Relaxed structures from a DFT study of an adlayer of atomic Si on Si/Ti-terminated Ti5Si3(0001)

They can include metastable forms and reference structures, such as a clean host or a free molecule. Learned potentials proposed many of the starting structures, and made any amorphous part.

A slab (Si51Ti54, net moment 1.1 μB), relaxed in rev-vdW-DF2 with the first 48 atoms held:
105
Lattice="12.894 0 0 -6.447 11.1665 0 0 0 25" pbc="T T F"
Si 6.447 0.807 6
Si 2.525 1.458 6
Si 10.369 1.458 6
Ti 0 1.858 6
Ti 4.838 2.793 6
Ti 8.056 2.793 6
Si 0 4.529 6
Si 3.922 5.18 6
Si 8.972 5.18 6
Ti 6.447 5.58 6
Ti -1.609 6.515 6
Ti 1.609 6.515 6
Si 6.447 8.251 6
Si -2.525 8.902 6
Si 2.525 8.902 6
Ti 0 9.303 6
Ti -4.838 10.237 6
Ti 4.838 10.237 6
Ti 4.298 0 7.276
Ti 8.596 0 7.276
Ti -2.149 3.722 7.276
Ti 2.149 3.722 7.276
Ti -4.298 7.444 7.276
Ti 4.298 7.444 7.276
Ti 1.609 0.929 8.552
Ti 11.285 0.929 8.552
Ti 6.447 1.864 8.552
Si 3.922 2.264 8.552
Si 8.972 2.264 8.552
Si 0 2.915 8.552
Ti 4.838 4.651 8.552
Ti 8.056 4.651 8.552
Ti 0 5.586 8.552
Si -2.525 5.987 8.552
Si 2.525 5.987 8.552
Si 6.447 6.637 8.552
Ti -1.609 8.373 8.552
Ti 1.609 8.373 8.552
Ti 6.447 9.308 8.552
Si -3.922 9.709 8.552
Si 3.922 9.709 8.552
Si 0 10.36 8.552
Ti 4.298 0 9.829
Ti 8.596 0 9.829
Ti -2.149 3.722 9.829
Ti 2.149 3.722 9.829
Ti -4.298 7.444 9.829
Ti 4.298 7.444 9.829
Ti 4.866 2.823 11.046
Ti 6.444 5.542 11.027
Ti -1.555 6.537 11.038
Ti 1.567 6.521 10.992
Ti 0.013 9.279 11.038
Ti 4.838 10.243 11.049
Si 6.439 0.764 11.132
Si 2.553 1.469 11.123
Ti 0.004 1.822 11.066
Ti 8.008 2.834 11.051
Si 0.002 4.487 11.121
Si 3.897 5.199 11.064
Si 6.433 8.22 11.124
Si -2.536 8.927 11.052
Si 2.553 8.889 11.082
Ti -4.896 10.269 11.148
Si 10.338 1.482 11.151
Si 9.026 5.216 11.184
Ti 2.207 3.682 12.534
Ti 4.294 7.421 12.533
Ti -4.271 7.623 12.489
Ti -2.221 11.104 12.52
Ti 2.147 11.055 12.466
Ti -2.117 3.751 12.603
Si 9.05 2.108 13.437
Si 2.445 5.994 13.352
Si 6.593 6.58 13.435
Ti 11.482 0.736 13.456
Ti 6.567 1.87 13.538
Si 4.105 2.244 13.498
Si 0.037 2.956 13.541
Ti 4.873 4.719 13.464
Ti -0.045 5.616 13.548
Si -2.59 6.134 13.5
Ti 1.457 8.337 13.451
Ti -1.615 8.494 13.524
Ti 6.366 9.166 13.626
Si -0.016 10.435 13.582
Ti 1.735 1.088 13.666
Ti 8.139 4.554 13.674
Si 3.871 9.674 13.655
Si -4.01 9.791 13.806
Si -2.199 4.631 15.333
Si 5.197 7.405 15.252
Si -0.36 7.495 15.329
Si 10.467 2.303 15.375
Si 1.839 4.93 15.447
Si 2.816 7.182 15.386
Si 2.952 2.849 15.528
Si -5.754 10.621 15.469
Si -0.106 1.755 15.622
Si 7.944 2.562 15.648
Si 5.389 3.15 15.554
Si 6.384 5.356 15.634
Si -0.234 5.461 16.463
Si 8.476 4.683 16.552
Si 1.795 1.072 16.807

A slab (Si54Ti54, net moment 1.1 μB), relaxed in rev-vdW-DF2 with the first 48 atoms held:
108
Lattice="12.894 0 0 -6.447 11.1665 0 0 0 25" pbc="T T F"
Si 6.447 0.807 6
Si 2.525 1.458 6
Si 10.369 1.458 6
Ti 0 1.858 6
Ti 4.838 2.793 6
Ti 8.056 2.793 6
Si 0 4.529 6
Si 3.922 5.18 6
Si 8.972 5.18 6
Ti 6.447 5.58 6
Ti -1.609 6.515 6
Ti 1.609 6.515 6
Si 6.447 8.251 6
Si -2.525 8.902 6
Si 2.525 8.902 6
Ti 0 9.303 6
Ti -4.838 10.237 6
Ti 4.838 10.237 6
Ti 4.298 0 7.276
Ti 8.596 0 7.276
Ti -2.149 3.722 7.276
Ti 2.149 3.722 7.276
Ti -4.298 7.444 7.276
Ti 4.298 7.444 7.276
Ti 1.609 0.929 8.552
Ti 11.285 0.929 8.552
Ti 6.447 1.864 8.552
Si 3.922 2.264 8.552
Si 8.972 2.264 8.552
Si 0 2.915 8.552
Ti 4.838 4.651 8.552
Ti 8.056 4.651 8.552
Ti 0 5.586 8.552
Si -2.525 5.987 8.552
Si 2.525 5.987 8.552
Si 6.447 6.637 8.552
Ti -1.609 8.373 8.552
Ti 1.609 8.373 8.552
Ti 6.447 9.308 8.552
Si -3.922 9.709 8.552
Si 3.922 9.709 8.552
Si 0 10.36 8.552
Ti 4.298 0 9.829
Ti 8.596 0 9.829
Ti -2.149 3.722 9.829
Ti 2.149 3.722 9.829
Ti -4.298 7.444 9.829
Ti 4.298 7.444 9.829
Ti 0.028 1.789 10.999
Ti 8.031 2.811 11.001
Ti 6.446 5.542 11.031
Ti 1.534 6.511 11.042
Si 2.517 8.888 11.009
Ti -0.018 9.282 11.048
Si 6.434 0.764 11.117
Si 10.362 1.479 11.139
Ti 4.906 2.831 11.06
Si -0.012 4.457 11.072
Si 9.005 5.207 11.086
Ti -1.592 6.52 11.056
Si 6.44 8.219 11.142
Si -2.586 8.925 11.129
Ti 4.811 10.231 11.143
Ti -4.892 10.281 11.059
Si 2.583 1.485 11.155
Si 3.885 5.208 11.188
Ti 2.193 11.099 12.354
Ti 10.731 3.716 12.544
Ti 4.233 7.552 12.489
Ti 2.148 3.752 12.563
Ti -4.308 7.469 12.615
Ti -2.218 11.123 12.643
Si 8.963 2.188 13.352
Si -0.028 2.84 13.373
Ti 7.978 4.601 13.425
Ti -0.037 5.578 13.44
Si 6.333 6.583 13.434
Ti -1.42 8.232 13.435
Ti 1.551 8.391 13.423
Si 0.012 10.4 13.437
Si 3.964 2.309 13.493
Si -2.588 5.926 13.523
Si 2.535 6.072 13.475
Ti 11.297 0.849 13.618
Ti 6.505 1.792 13.561
Ti 6.315 9.187 13.645
Si -4.102 9.767 13.617
Ti 1.653 1.047 13.662
Ti 4.757 4.662 13.77
Si 3.826 9.687 13.786
Si 1.911 10.947 14.972
Si -1.181 3.999 15.293
Si -3.158 7.777 15.31
Si 7.411 7.584 15.4
Si -1.923 9.841 15.351
Si -6.036 10.782 15.372
Si 3.724 0.846 15.503
Si 10.051 2.391 15.486
Si 1.081 3.102 15.498
Si 1.012 6.873 15.53
Si 7.681 3.086 15.585
Si 2.569 4.942 15.605
Si 6.654 5.323 15.637
Si 5.244 2.653 15.692
Si 0.383 9.188 15.664
Si -1.268 6.305 15.786
Si 1.668 1.103 16.636
Si 4.684 4.64 16.78

A slab (Si54Ti54, net moment 1.1 μB), relaxed in rev-vdW-DF2 with the first 48 atoms held:
108
Lattice="12.894 0 0 -6.447 11.1665 0 0 0 25" pbc="T T F"
Si 6.447 0.807 6
Si 2.525 1.458 6
Si 10.369 1.458 6
Ti 0 1.858 6
Ti 4.838 2.793 6
Ti 8.056 2.793 6
Si 0 4.529 6
Si 3.922 5.18 6
Si 8.972 5.18 6
Ti 6.447 5.58 6
Ti -1.609 6.515 6
Ti 1.609 6.515 6
Si 6.447 8.251 6
Si -2.525 8.902 6
Si 2.525 8.902 6
Ti 0 9.303 6
Ti -4.838 10.237 6
Ti 4.838 10.237 6
Ti 4.298 0 7.276
Ti 8.596 0 7.276
Ti -2.149 3.722 7.276
Ti 2.149 3.722 7.276
Ti -4.298 7.444 7.276
Ti 4.298 7.444 7.276
Ti 1.609 0.929 8.552
Ti 11.285 0.929 8.552
Ti 6.447 1.864 8.552
Si 3.922 2.264 8.552
Si 8.972 2.264 8.552
Si 0 2.915 8.552
Ti 4.838 4.651 8.552
Ti 8.056 4.651 8.552
Ti 0 5.586 8.552
Si -2.525 5.987 8.552
Si 2.525 5.987 8.552
Si 6.447 6.637 8.552
Ti -1.609 8.373 8.552
Ti 1.609 8.373 8.552
Ti 6.447 9.308 8.552
Si -3.922 9.709 8.552
Si 3.922 9.709 8.552
Si 0 10.36 8.552
Ti 4.298 0 9.829
Ti 8.596 0 9.829
Ti -2.149 3.722 9.829
Ti 2.149 3.722 9.829
Ti -4.298 7.444 9.829
Ti 4.298 7.444 9.829
Ti 0.018 1.726 10.998
Ti 4.901 2.821 11.032
Ti 6.437 5.541 11.031
Ti 1.55 6.502 11.021
Ti -0.01 9.261 10.998
Ti -4.871 10.246 11.041
Si 10.362 1.442 11.078
Si 2.58 1.464 11.124
Ti 8.056 2.794 11.125
Si -0.025 4.448 11.149
Si 3.89 5.199 11.148
Si 8.98 5.208 11.069
Ti -1.562 6.537 11.076
Si 6.436 8.209 11.102
Si -2.534 8.935 11.125
Si 2.531 8.902 11.118
Ti 4.833 10.218 11.1
Si 6.464 0.768 11.175
Ti 10.6 3.673 12.422
Ti 8.674 0.076 12.512
Ti 2.106 3.661 12.49
Ti -4.249 7.502 12.468
Ti 4.267 7.489 12.547
Ti -2.118 11.165 12.561
Si -0.133 2.861 13.259
Si 2.527 5.907 13.349
Si 3.949 2.345 13.421
Si -2.533 5.955 13.447
Si 6.511 6.748 13.378
Si 0.137 10.285 13.383
Ti 8.011 4.705 13.503
Ti 1.511 8.199 13.508
Ti 6.413 9.362 13.468
Si -3.952 9.796 13.519
Ti 1.624 1.064 13.643
Ti 5.027 4.674 13.591
Ti 11.219 0.88 13.691
Si 8.903 2.276 13.747
Ti -0.076 5.431 13.688
Ti -1.634 8.488 13.673
Si 3.828 9.704 13.662
Ti 6.393 1.716 13.76
Si -1.821 3.276 15.033
Si 1.17 3.408 15.145
Si 5.263 7.714 15.229
Si 3.593 0.895 15.293
Si 8.873 6.496 15.308
Si 3.095 4.698 15.442
Si 2.977 7.12 15.389
Si -0.882 10.862 15.378
Si -0.005 7.337 15.464
Si -5.226 10.491 15.606
Si -0.107 1.458 15.711
Si 7.053 3.377 15.657
Si -3.547 8.732 15.71
Si 4.746 2.974 15.757
Si -1.766 5.59 15.789
Si 6.667 5.678 15.753
Si 5.295 10.196 15.783
Si -1.368 8.88 16.552

A slab (Si54Ti54, net moment 1.1 μB), relaxed in rev-vdW-DF2 with the first 48 atoms held:
108
Lattice="12.894 0 0 -6.447 11.1665 0 0 0 25" pbc="T T F"
Si 6.447 0.807 6
Si 2.525 1.458 6
Si 10.369 1.458 6
Ti 0 1.858 6
Ti 4.838 2.793 6
Ti 8.056 2.793 6
Si 0 4.529 6
Si 3.922 5.18 6
Si 8.972 5.18 6
Ti 6.447 5.58 6
Ti -1.609 6.515 6
Ti 1.609 6.515 6
Si 6.447 8.251 6
Si -2.525 8.902 6
Si 2.525 8.902 6
Ti 0 9.303 6
Ti -4.838 10.237 6
Ti 4.838 10.237 6
Ti 4.298 0 7.276
Ti 8.596 0 7.276
Ti -2.149 3.722 7.276
Ti 2.149 3.722 7.276
Ti -4.298 7.444 7.276
Ti 4.298 7.444 7.276
Ti 1.609 0.929 8.552
Ti 11.285 0.929 8.552
Ti 6.447 1.864 8.552
Si 3.922 2.264 8.552
Si 8.972 2.264 8.552
Si 0 2.915 8.552
Ti 4.838 4.651 8.552
Ti 8.056 4.651 8.552
Ti 0 5.586 8.552
Si -2.525 5.987 8.552
Si 2.525 5.987 8.552
Si 6.447 6.637 8.552
Ti -1.609 8.373 8.552
Ti 1.609 8.373 8.552
Ti 6.447 9.308 8.552
Si -3.922 9.709 8.552
Si 3.922 9.709 8.552
Si 0 10.36 8.552
Ti 4.298 0 9.829
Ti 8.596 0 9.829
Ti -2.149 3.722 9.829
Ti 2.149 3.722 9.829
Ti -4.298 7.444 9.829
Ti 4.298 7.444 9.829
Ti 0.026 1.787 11.009
Ti 8.016 2.817 11.008
Ti 6.453 5.578 11.046
Ti 1.563 6.49 11.035
Si 2.519 8.877 11.011
Si 6.432 0.751 11.125
Ti 4.914 2.823 11.068
Si -0.011 4.457 11.079
Si 9.009 5.206 11.079
Ti -1.595 6.525 11.068
Si 6.422 8.25 11.095
Si -2.565 8.928 11.137
Ti -0.013 9.253 11.069
Ti 4.801 10.242 11.13
Ti -4.879 10.275 11.076
Si 2.583 1.485 11.157
Si 10.353 1.49 11.159
Si 3.902 5.205 11.195
Ti 8.535 7.48 12.447
Ti 2.18 11.08 12.353
Ti 4.251 7.556 12.499
Ti -2.157 3.744 12.583
Ti 2.171 3.748 12.571
Ti -2.223 11.135 12.633
Si 8.973 2.176 13.345
Si -0.01 2.86 13.382
Ti 7.982 4.584 13.399
Ti -0.055 5.68 13.397
Ti 1.548 8.377 13.426
Si 3.988 2.315 13.526
Si -2.658 5.964 13.513
Si 2.546 6.07 13.477
Si 6.347 6.62 13.482
Si -0.022 10.346 13.46
Ti 11.334 0.842 13.618
Ti 6.524 1.728 13.607
Ti -1.579 8.265 13.617
Ti 6.369 9.219 13.599
Si -4.031 9.708 13.646
Ti 1.667 1.036 13.686
Ti 4.822 4.672 13.79
Si 3.853 9.689 13.79
Si 1.908 10.945 14.936
Si 8.299 7.066 14.992
Si -1.148 4.079 15.307
Si 10.126 2.418 15.448
Si -5.923 10.675 15.412
Si 1.102 3.131 15.495
Si -1.853 9.863 15.527
Si 3.767 0.879 15.565
Si 7.741 3.043 15.579
Si 2.674 4.916 15.588
Si 6.806 5.308 15.644
Si 1.143 6.855 15.567
Si 5.301 2.681 15.723
Si -1.18 6.417 15.695
Si 0.461 9.173 15.715
Si -2.852 7.907 16.452
Si 1.681 1.13 16.623
Si 4.79 4.698 16.791

A slab (Si54Ti54, net moment 1.1 μB), relaxed in rev-vdW-DF2 with the first 48 atoms held:
108
Lattice="12.894 0 0 -6.447 11.1665 0 0 0 25" pbc="T T F"
Si 6.447 0.807 6
Si 2.525 1.458 6
Si 10.369 1.458 6
Ti 0 1.858 6
Ti 4.838 2.793 6
Ti 8.056 2.793 6
Si 0 4.529 6
Si 3.922 5.18 6
Si 8.972 5.18 6
Ti 6.447 5.58 6
Ti -1.609 6.515 6
Ti 1.609 6.515 6
Si 6.447 8.251 6
Si -2.525 8.902 6
Si 2.525 8.902 6
Ti 0 9.303 6
Ti -4.838 10.237 6
Ti 4.838 10.237 6
Ti 4.298 0 7.276
Ti 8.596 0 7.276
Ti -2.149 3.722 7.276
Ti 2.149 3.722 7.276
Ti -4.298 7.444 7.276
Ti 4.298 7.444 7.276
Ti 1.609 0.929 8.552
Ti 11.285 0.929 8.552
Ti 6.447 1.864 8.552
Si 3.922 2.264 8.552
Si 8.972 2.264 8.552
Si 0 2.915 8.552
Ti 4.838 4.651 8.552
Ti 8.056 4.651 8.552
Ti 0 5.586 8.552
Si -2.525 5.987 8.552
Si 2.525 5.987 8.552
Si 6.447 6.637 8.552
Ti -1.609 8.373 8.552
Ti 1.609 8.373 8.552
Ti 6.447 9.308 8.552
Si -3.922 9.709 8.552
Si 3.922 9.709 8.552
Si 0 10.36 8.552
Ti 4.298 0 9.829
Ti 8.596 0 9.829
Ti -2.149 3.722 9.829
Ti 2.149 3.722 9.829
Ti -4.298 7.444 9.829
Ti 4.298 7.444 9.829
Ti 0.025 1.79 11.009
Ti 8.018 2.818 11.004
Ti 6.454 5.557 11.032
Ti -1.585 6.524 11.045
Ti 1.556 6.496 11.034
Si 2.517 8.883 11.008
Si 6.433 0.757 11.12
Ti 4.903 2.822 11.063
Si -0.011 4.457 11.073
Si 9.013 5.204 11.077
Si 6.425 8.24 11.123
Si -2.568 8.927 11.145
Ti -0.016 9.261 11.07
Ti -4.881 10.273 11.065
Si 2.58 1.482 11.162
Si 10.355 1.492 11.16
Si 3.895 5.204 11.194
Ti 4.803 10.242 11.154
Ti 2.184 11.093 12.356
Ti 8.543 7.456 12.473
Ti 4.236 7.56 12.493
Ti 2.157 3.749 12.57
Ti -2.156 3.751 12.581
Ti -2.214 11.132 12.638
Si 8.958 2.204 13.348
Si -0.019 2.847 13.387
Ti 7.995 4.642 13.425
Ti -0.046 5.665 13.394
Si 6.324 6.601 13.439
Ti 1.555 8.385 13.426
Si 3.97 2.31 13.515
Si -2.623 5.986 13.501
Si 2.544 6.07 13.474
Si -0.008 10.362 13.465
Ti 11.3 0.851 13.639
Ti 6.513 1.754 13.59
Ti -1.554 8.274 13.608
Si -4.026 9.703 13.61
Ti 1.653 1.017 13.685
Ti 6.381 9.163 13.671
Ti 4.793 4.665 13.776
Si 3.855 9.683 13.797
Si 1.944 10.96 14.942
Si 8.015 7.335 15.088
Si -1.161 4.077 15.31
Si -5.959 10.709 15.425
Si 10.089 2.442 15.461
Si 1.09 3.127 15.503
Si 3.767 0.868 15.554
Si 7.711 3.096 15.566
Si 2.638 4.929 15.595
Si 6.75 5.377 15.639
Si 1.101 6.867 15.559
Si -1.822 9.861 15.56
Si 5.284 2.689 15.711
Si -1.214 6.412 15.692
Si 0.49 9.192 15.724
Si -2.901 7.925 16.372
Si 1.688 1.131 16.633
Si 4.758 4.697 16.782

A slab (Si57Ti54, net moment 1 μB), relaxed in rev-vdW-DF2 with the first 48 atoms held:
111
Lattice="12.894 0 0 -6.447 11.1665 0 0 0 25" pbc="T T F"
Si 6.447 0.807 6
Si 2.525 1.458 6
Si 10.369 1.458 6
Ti 0 1.858 6
Ti 4.838 2.793 6
Ti 8.056 2.793 6
Si 0 4.529 6
Si 3.922 5.18 6
Si 8.972 5.18 6
Ti 6.447 5.58 6
Ti -1.609 6.515 6
Ti 1.609 6.515 6
Si 6.447 8.251 6
Si -2.525 8.902 6
Si 2.525 8.902 6
Ti 0 9.303 6
Ti -4.838 10.237 6
Ti 4.838 10.237 6
Ti 4.298 0 7.276
Ti 8.596 0 7.276
Ti -2.149 3.722 7.276
Ti 2.149 3.722 7.276
Ti -4.298 7.444 7.276
Ti 4.298 7.444 7.276
Ti 1.609 0.929 8.552
Ti 11.285 0.929 8.552
Ti 6.447 1.864 8.552
Si 3.922 2.264 8.552
Si 8.972 2.264 8.552
Si 0 2.915 8.552
Ti 4.838 4.651 8.552
Ti 8.056 4.651 8.552
Ti 0 5.586 8.552
Si -2.525 5.987 8.552
Si 2.525 5.987 8.552
Si 6.447 6.637 8.552
Ti -1.609 8.373 8.552
Ti 1.609 8.373 8.552
Ti 6.447 9.308 8.552
Si -3.922 9.709 8.552
Si 3.922 9.709 8.552
Si 0 10.36 8.552
Ti 4.298 0 9.829
Ti 8.596 0 9.829
Ti -2.149 3.722 9.829
Ti 2.149 3.722 9.829
Ti -4.298 7.444 9.829
Ti 4.298 7.444 9.829
Ti -0.002 1.843 11.038
Ti -1.564 6.527 11.021
Ti 1.583 6.517 11.034
Si 6.448 8.212 11.028
Ti 0.004 9.211 10.97
Ti -4.88 10.263 11.044
Ti 4.868 10.258 11.019
Si 6.453 0.741 11.134
Si 10.332 1.492 11.071
Ti 4.893 2.812 11.066
Ti 7.992 2.832 11.057
Si 3.902 5.198 11.148
Si 9.004 5.217 11.135
Ti 6.451 5.589 11.072
Si -2.569 8.904 11.116
Si 2.572 8.894 11.124
Si 2.549 1.486 11.173
Si 0.007 4.489 11.176
Ti 10.738 3.728 12.542
Ti -2.143 11.107 12.463
Ti 2.184 11.106 12.458
Ti 2.167 3.731 12.574
Ti 4.343 7.448 12.56
Ti 8.57 7.486 12.575
Si 0.021 10.255 13.273
Ti 11.373 0.893 13.398
Si 3.921 2.158 13.419
Si 8.996 2.164 13.402
Si -2.493 6.044 13.386
Si 2.498 6.048 13.414
Ti 6.47 9.307 13.365
Si -0.005 3 13.486
Ti 7.923 4.549 13.523
Si -3.939 9.815 13.498
Si 3.971 9.752 13.477
Ti 5.022 4.52 13.56
Si 6.46 6.636 13.616
Ti 1.469 0.946 13.701
Ti 6.478 1.742 13.662
Ti 0.005 5.697 13.65
Ti -1.681 8.469 13.67
Ti 1.721 8.471 13.695
Si 10.438 2.715 15.23
Si -1.249 11.014 15.177
Si 1.28 10.979 15.189
Si 2.587 2.691 15.34
Si 8.81 6.142 15.282
Si 4.11 6.182 15.277
Si -1.917 4.954 15.427
Si 1.965 4.936 15.46
Si 0.008 7.646 15.52
Si 5.304 10.264 15.534
Si -3.69 8.414 15.558
Si 3.726 8.464 15.618
Si -5.207 10.215 15.629
Si -0.555 1.392 15.704
Si 6.553 3.814 15.722
Si 8.193 2.13 15.804
Si 4.863 2.22 15.79
Si 1.646 9.046 16.535
Si -1.638 9.065 16.516
Si 0.014 5.556 16.635
Si 1.505 1.114 16.798

A slab (Si57Ti54, net moment 1.1 μB), relaxed in rev-vdW-DF2 with the first 48 atoms held:
111
Lattice="12.894 0 0 -6.447 11.1665 0 0 0 25" pbc="T T F"
Si 6.447 0.807 6
Si 2.525 1.458 6
Si 10.369 1.458 6
Ti 0 1.858 6
Ti 4.838 2.793 6
Ti 8.056 2.793 6
Si 0 4.529 6
Si 3.922 5.18 6
Si 8.972 5.18 6
Ti 6.447 5.58 6
Ti -1.609 6.515 6
Ti 1.609 6.515 6
Si 6.447 8.251 6
Si -2.525 8.902 6
Si 2.525 8.902 6
Ti 0 9.303 6
Ti -4.838 10.237 6
Ti 4.838 10.237 6
Ti 4.298 0 7.276
Ti 8.596 0 7.276
Ti -2.149 3.722 7.276
Ti 2.149 3.722 7.276
Ti -4.298 7.444 7.276
Ti 4.298 7.444 7.276
Ti 1.609 0.929 8.552
Ti 11.285 0.929 8.552
Ti 6.447 1.864 8.552
Si 3.922 2.264 8.552
Si 8.972 2.264 8.552
Si 0 2.915 8.552
Ti 4.838 4.651 8.552
Ti 8.056 4.651 8.552
Ti 0 5.586 8.552
Si -2.525 5.987 8.552
Si 2.525 5.987 8.552
Si 6.447 6.637 8.552
Ti -1.609 8.373 8.552
Ti 1.609 8.373 8.552
Ti 6.447 9.308 8.552
Si -3.922 9.709 8.552
Si 3.922 9.709 8.552
Si 0 10.36 8.552
Ti 4.298 0 9.829
Ti 8.596 0 9.829
Ti -2.149 3.722 9.829
Ti 2.149 3.722 9.829
Ti -4.298 7.444 9.829
Ti 4.298 7.444 9.829
Ti 0 1.878 11.018
Ti -1.583 6.528 11.018
Ti 1.582 6.529 11.017
Ti 0 9.215 10.98
Ti -4.902 10.266 11.036
Ti 4.903 10.266 11.036
Si 6.447 0.744 11.126
Si 2.546 1.491 11.109
Si 10.349 1.491 11.109
Ti 4.887 2.813 11.067
Ti 8.01 2.81 11.069
Si 3.9 5.2 11.134
Si 8.992 5.199 11.132
Ti 6.446 5.564 11.106
Si 6.447 8.202 11.073
Si -2.581 8.904 11.126
Si 2.581 8.904 11.126
Si 0 4.51 11.171
Ti -2.184 11.114 12.449
Ti 2.186 11.114 12.45
Ti -2.171 3.761 12.534
Ti 2.17 3.76 12.534
Ti 4.324 7.433 12.578
Ti 8.571 7.431 12.579
Si 0.001 10.325 13.259
Si 3.87 2.157 13.421
Si 9.024 2.156 13.424
Si -0.001 3.029 13.434
Si -2.451 6.086 13.42
Si 2.455 6.084 13.419
Ti 1.462 0.917 13.493
Ti 11.432 0.918 13.492
Ti 6.449 9.15 13.512
Si -3.98 9.778 13.46
Si 3.983 9.778 13.463
Ti 6.447 1.789 13.608
Ti 4.951 4.495 13.569
Ti 7.937 4.492 13.57
Si 6.447 6.596 13.614
Ti 0 5.697 13.675
Ti -1.682 8.519 13.678
Ti 1.685 8.52 13.681
Si 2.299 2.628 15.23
Si 10.596 2.627 15.231
Si -1.241 10.946 15.241
Si 1.241 10.947 15.243
Si 4.084 6.184 15.351
Si 8.814 6.182 15.352
Si -1.962 4.916 15.453
Si 1.965 4.918 15.455
Si -0.001 7.655 15.514
Si -3.781 8.479 15.531
Si 3.78 8.481 15.534
Si -5.27 10.397 15.565
Si 5.27 10.397 15.565
Si -0.001 1.505 15.781
Si 4.566 2.004 15.829
Si 8.329 2.003 15.834
Si 6.448 3.369 15.782
Si 6.45 5.678 15.915
Si -1.699 8.996 16.525
Si 1.697 8.997 16.526
Si 0 5.556 16.609

A slab (Si57Ti54, net moment 1.1 μB), relaxed in rev-vdW-DF2 with the first 48 atoms held:
111
Lattice="12.894 0 0 -6.447 11.1665 0 0 0 25" pbc="T T F"
Si 6.447 0.807 6
Si 2.525 1.458 6
Si 10.369 1.458 6
Ti 0 1.858 6
Ti 4.838 2.793 6
Ti 8.056 2.793 6
Si 0 4.529 6
Si 3.922 5.18 6
Si 8.972 5.18 6
Ti 6.447 5.58 6
Ti -1.609 6.515 6
Ti 1.609 6.515 6
Si 6.447 8.251 6
Si -2.525 8.902 6
Si 2.525 8.902 6
Ti 0 9.303 6
Ti -4.838 10.237 6
Ti 4.838 10.237 6
Ti 4.298 0 7.276
Ti 8.596 0 7.276
Ti -2.149 3.722 7.276
Ti 2.149 3.722 7.276
Ti -4.298 7.444 7.276
Ti 4.298 7.444 7.276
Ti 1.609 0.929 8.552
Ti 11.285 0.929 8.552
Ti 6.447 1.864 8.552
Si 3.922 2.264 8.552
Si 8.972 2.264 8.552
Si 0 2.915 8.552
Ti 4.838 4.651 8.552
Ti 8.056 4.651 8.552
Ti 0 5.586 8.552
Si -2.525 5.987 8.552
Si 2.525 5.987 8.552
Si 6.447 6.637 8.552
Ti -1.609 8.373 8.552
Ti 1.609 8.373 8.552
Ti 6.447 9.308 8.552
Si -3.922 9.709 8.552
Si 3.922 9.709 8.552
Si 0 10.36 8.552
Ti 4.298 0 9.829
Ti 8.596 0 9.829
Ti -2.149 3.722 9.829
Ti 2.149 3.722 9.829
Ti -4.298 7.444 9.829
Ti 4.298 7.444 9.829
Ti 0.011 1.829 11.017
Ti 4.912 2.815 11.027
Ti -1.578 6.53 11.004
Ti 0.004 9.203 10.96
Ti -4.871 10.269 11.018
Ti 4.891 10.268 11.03
Si 6.448 0.737 11.124
Si 2.568 1.494 11.1
Si 10.341 1.486 11.094
Ti 8.002 2.811 11.061
Si 3.909 5.192 11.122
Si 8.986 5.202 11.127
Ti 6.441 5.578 11.115
Ti 1.608 6.516 11.089
Si 6.451 8.223 11.08
Si 2.571 8.901 11.113
Si -0.007 4.505 11.157
Si -2.571 8.911 11.162
Ti 10.688 3.741 12.525
Ti 2.136 3.796 12.512
Ti 4.297 7.434 12.514
Ti 2.197 11.117 12.459
Ti -2.142 11.153 12.53
Ti 8.567 7.42 12.582
Si 0.035 10.26 13.244
Si 8.95 2.171 13.441
Si 3.876 2.273 13.35
Si -0.051 2.968 13.387
Si -2.455 6.054 13.387
Si -3.911 9.741 13.403
Ti 1.499 0.931 13.466
Ti 11.302 0.939 13.526
Ti 6.505 9.316 13.5
Si 3.994 9.754 13.478
Ti 6.428 1.728 13.636
Ti 4.93 4.545 13.565
Ti 7.943 4.534 13.57
Si 2.521 6.001 13.643
Si 6.428 6.673 13.604
Ti 0.004 5.594 13.679
Ti -1.619 8.444 13.686
Ti 1.714 8.447 13.677
Si 3.395 0.846 15.239
Si 10.48 2.696 15.23
Si 4.495 6.449 15.179
Si 1.33 10.959 15.211
Si 1.242 3.752 15.309
Si 8.781 6.302 15.291
Si -1.14 10.704 15.269
Si -2.062 4.976 15.497
Si 0.094 7.493 15.497
Si -3.761 8.571 15.521
Si 3.629 3.227 15.563
Si 3.768 8.585 15.63
Si 5.273 10.449 15.589
Si -5.226 10.573 15.618
Si -0.122 1.638 15.653
Si 6.167 3.311 15.721
Si 8.202 2.068 15.857
Si 6.602 5.557 15.957
Si -1.638 8.778 16.523
Si 1.65 8.979 16.539
Si 0.013 5.372 16.566
